Relaxed structures from a DFT study of the etch step (*Si)(*SiF)2SiF + HF(g) → (*Si)(*SiF)SiF2 + *SiHF (HF breaking the Si-Si chain bond) on Si(110), with one F on each top Si atom

They can include metastable forms, forms that only their symmetry keeps from distorting, and reference structures, such as a clean host or a free molecule. Many lattices were held, and may come from another functional. Learned potentials proposed many of the starting structures, and made any amorphous part.

A slab (13 F, 13 H and 60 Si atoms), relaxed in r2SCAN+rVV10 with the first 24 atoms held:
86
Lattice="11.531 0 0 0 10.8715 0 0 0 25" pbc="T T F"
H 0 0.874 6
H 3.844 0.874 6
H 7.687 0.874 6
H 1.922 3.203 6
H 5.766 3.203 6
H 9.609 3.203 6
H 0 6.309 6
H 3.844 6.309 6
H 7.687 6.309 6
H 1.922 8.639 6
H 5.766 8.639 6
H 9.609 8.639 6
Si 0 0 7.214
Si 3.844 0 7.214
Si 7.687 0 7.214
Si 1.922 4.077 7.214
Si 5.766 4.077 7.214
Si 9.609 4.077 7.214
Si 0 5.436 7.214
Si 3.844 5.436 7.214
Si 7.687 5.436 7.214
Si 1.922 9.513 7.214
Si 5.766 9.513 7.214
Si 9.609 9.513 7.214
Si 0 1.358 9.125
Si 3.844 1.357 9.128
Si 7.687 1.357 9.128
Si 1.922 2.715 9.126
Si 5.766 2.715 9.125
Si 9.61 2.715 9.126
Si 0 6.797 9.127
Si 3.844 6.799 9.121
Si 7.688 6.799 9.121
Si 1.923 8.156 9.129
Si 5.766 8.156 9.127
Si 9.61 8.156 9.129
Si 1.925 4.078 11.039
Si 5.766 4.077 11.038
Si 9.608 4.077 11.04
Si 0.001 5.429 11.04
Si 3.846 5.431 11.028
Si 7.687 5.43 11.028
Si 1.925 9.516 11.05
Si 5.766 9.516 11.046
Si 9.608 9.516 11.049
Si 0.001 10.868 11.042
Si 3.847 0.003 11.051
Si 7.685 0.003 11.051
Si 0.002 1.366 12.95
Si 3.846 6.778 12.946
Si 7.687 6.779 12.944
Si 3.858 1.365 12.971
Si 7.676 1.364 12.972
Si 1.929 2.723 12.96
Si 9.605 2.723 12.961
Si 5.767 2.759 12.983
Si 0.002 6.783 12.96
Si 1.925 8.148 12.964
Si 5.766 8.148 12.958
Si 9.61 8.147 12.962
Si 0.003 0.002 14.866
Si 1.924 4.08 14.887
Si 5.768 4.11 14.94
Si 9.609 4.082 14.887
Si 0.001 5.423 14.887
Si 3.832 5.441 14.887
Si 7.701 5.443 14.885
Si 1.919 9.522 14.88
Si 5.768 9.506 14.888
Si 9.62 9.521 14.878
Si 3.847 10.856 14.889
Si 7.69 10.854 14.889
F 5.771 3.045 16.134
F 3.753 6.492 16.104
F 7.781 6.493 16.103
F 0.002 0.949 16.162
F 3.835 0.917 16.195
F 7.702 0.912 16.197
F 1.929 3.122 16.174
F 9.603 3.124 16.175
F 0.003 6.381 16.176
F 5.766 8.542 16.185
F 1.894 8.604 16.196
F 9.644 8.601 16.192
F 5.768 5.401 17.536
H 5.776 6.327 17.487

A slab (13 F, 13 H and 60 Si atoms), relaxed in r2SCAN+rVV10 with the first 24 atoms held:
86
Lattice="11.531 0 0 0 10.8715 0 0 0 25" pbc="T T F"
H 0 0.874 6
H 3.844 0.874 6
H 7.687 0.874 6
H 1.922 3.203 6
H 5.766 3.203 6
H 9.609 3.203 6
H 0 6.309 6
H 3.844 6.309 6
H 7.687 6.309 6
H 1.922 8.639 6
H 5.766 8.639 6
H 9.609 8.639 6
Si 0 0 7.214
Si 3.844 0 7.214
Si 7.687 0 7.214
Si 1.922 4.077 7.214
Si 5.766 4.077 7.214
Si 9.609 4.077 7.214
Si 0 5.436 7.214
Si 3.844 5.436 7.214
Si 7.687 5.436 7.214
Si 1.922 9.513 7.214
Si 5.766 9.513 7.214
Si 9.609 9.513 7.214
Si -0.001 1.357 9.126
Si 3.843 1.358 9.127
Si 7.687 1.357 9.128
Si 1.921 2.715 9.126
Si 5.765 2.715 9.124
Si 9.609 2.715 9.126
Si 0 6.797 9.127
Si 3.844 6.799 9.122
Si 7.688 6.798 9.123
Si 1.922 8.156 9.129
Si 5.766 8.155 9.126
Si 9.609 8.157 9.129
Si 3.846 0.003 11.05
Si 1.922 4.079 11.039
Si 5.766 4.078 11.035
Si 9.607 4.077 11.041
Si 3.845 5.431 11.029
Si 7.687 5.432 11.032
Si 11.53 5.431 11.039
Si 1.923 9.516 11.048
Si 5.765 9.516 11.044
Si 9.606 9.515 11.05
Si 11.53 10.869 11.043
Si 7.684 0.003 11.05
Si 3.845 6.782 12.946
Si 0 1.363 12.955
Si 3.855 1.369 12.967
Si 7.675 1.364 12.971
Si 1.925 2.725 12.96
Si 9.604 2.723 12.962
Si 5.767 2.758 12.976
Si 7.685 6.778 12.953
Si 11.529 6.783 12.959
Si 1.921 8.148 12.961
Si 5.766 8.15 12.957
Si 9.606 8.148 12.964
Si 1.918 4.083 14.887
Si 5.767 4.101 14.936
Si 9.606 4.08 14.891
Si 3.834 5.433 14.878
Si 7.696 5.441 14.899
Si 11.527 5.425 14.888
Si 1.919 9.522 14.877
Si 5.763 9.512 14.883
Si 9.615 9.52 14.882
Si 0.001 10.87 14.873
Si 3.843 10.862 14.883
Si 7.688 10.856 14.89
F 5.767 3.028 16.123
F 3.773 6.475 16.116
F 7.771 6.477 16.124
F 0.003 0.943 16.17
F 3.829 0.918 16.191
F 7.699 0.915 16.196
F 1.925 3.127 16.177
F 9.608 3.119 16.176
F 11.529 6.385 16.175
F 5.749 8.549 16.178
F 1.91 8.594 16.188
F 9.637 8.596 16.194
H 5.341 6.213 17.512
F 5.683 5.354 17.581

A slab (13 F, 13 H and 60 Si atoms), relaxed in r2SCAN+rVV10 with the first 24 atoms held:
86
Lattice="11.531 0 0 0 10.8715 0 0 0 25" pbc="T T F"
H 0 0.874 6
H 3.844 0.874 6
H 7.687 0.874 6
H 1.922 3.203 6
H 5.766 3.203 6
H 9.609 3.203 6
H 0 6.309 6
H 3.844 6.309 6
H 7.687 6.309 6
H 1.922 8.639 6
H 5.766 8.639 6
H 9.609 8.639 6
Si 0 0 7.214
Si 3.844 0 7.214
Si 7.687 0 7.214
Si 1.922 4.077 7.214
Si 5.766 4.077 7.214
Si 9.609 4.077 7.214
Si 0 5.436 7.214
Si 3.844 5.436 7.214
Si 7.687 5.436 7.214
Si 1.922 9.513 7.214
Si 5.766 9.513 7.214
Si 9.609 9.513 7.214
Si 0.017 1.377 9.111
Si 3.847 1.359 9.143
Si 7.679 1.365 9.12
Si 1.934 2.727 9.127
Si 5.766 2.73 9.148
Si 9.608 2.71 9.119
Si 3.845 6.784 9.135
Si 7.679 6.793 9.124
Si 11.53 6.788 9.124
Si 1.921 8.141 9.116
Si 9.609 8.148 9.118
Si 5.758 8.154 9.127
Si 0.028 0.026 11.019
Si 7.677 0.002 11.028
Si 9.6 4.07 11.03
Si 7.691 5.439 11.047
Si 11.524 5.411 11.03
Si 1.921 9.497 11.025
Si 5.749 9.525 11.035
Si 9.635 9.577 10.98
Si 1.925 4.064 11.061
Si 5.765 4.062 11.104
Si 3.849 5.416 11.056
Si 3.822 10.867 11.07
Si 9.586 2.707 12.943
Si 11.518 6.784 12.926
Si 7.787 6.949 12.851
Si 1.93 8.092 12.907
Si 5.777 8.168 12.946
Si 9.688 8.269 12.893
Si 3.802 1.288 13.045
Si 7.669 1.336 12.959
Si 11.52 1.355 12.96
Si 1.917 2.718 12.996
Si 5.721 2.655 13.014
Si 3.88 6.755 12.981
H 6.511 4.957 14.264
Si 7.8 5.594 14.716
Si 9.573 4.082 14.848
Si 1.846 9.407 14.826
Si 1.865 4.118 14.905
Si 3.813 5.44 14.948
Si 11.474 5.443 14.86
Si 5.753 9.489 14.894
Si 9.595 9.54 14.877
Si 7.657 10.855 14.884
Si 11.528 10.85 14.875
Si 3.76 10.711 14.96
Si 5.391 3.694 15.12
F 4.474 2.578 15.83
F 7.528 6.364 16.08
F 1.777 8.443 16.109
F 9.573 8.506 16.106
F 0.065 0.929 16.165
F 7.627 0.96 16.159
F 1.783 3.192 16.212
F 9.52 3.168 16.159
F 6.586 3.72 16.194
F 3.831 6.435 16.204
F 11.433 6.368 16.17
F 5.801 8.528 16.177
F 3.592 0.416 16.445
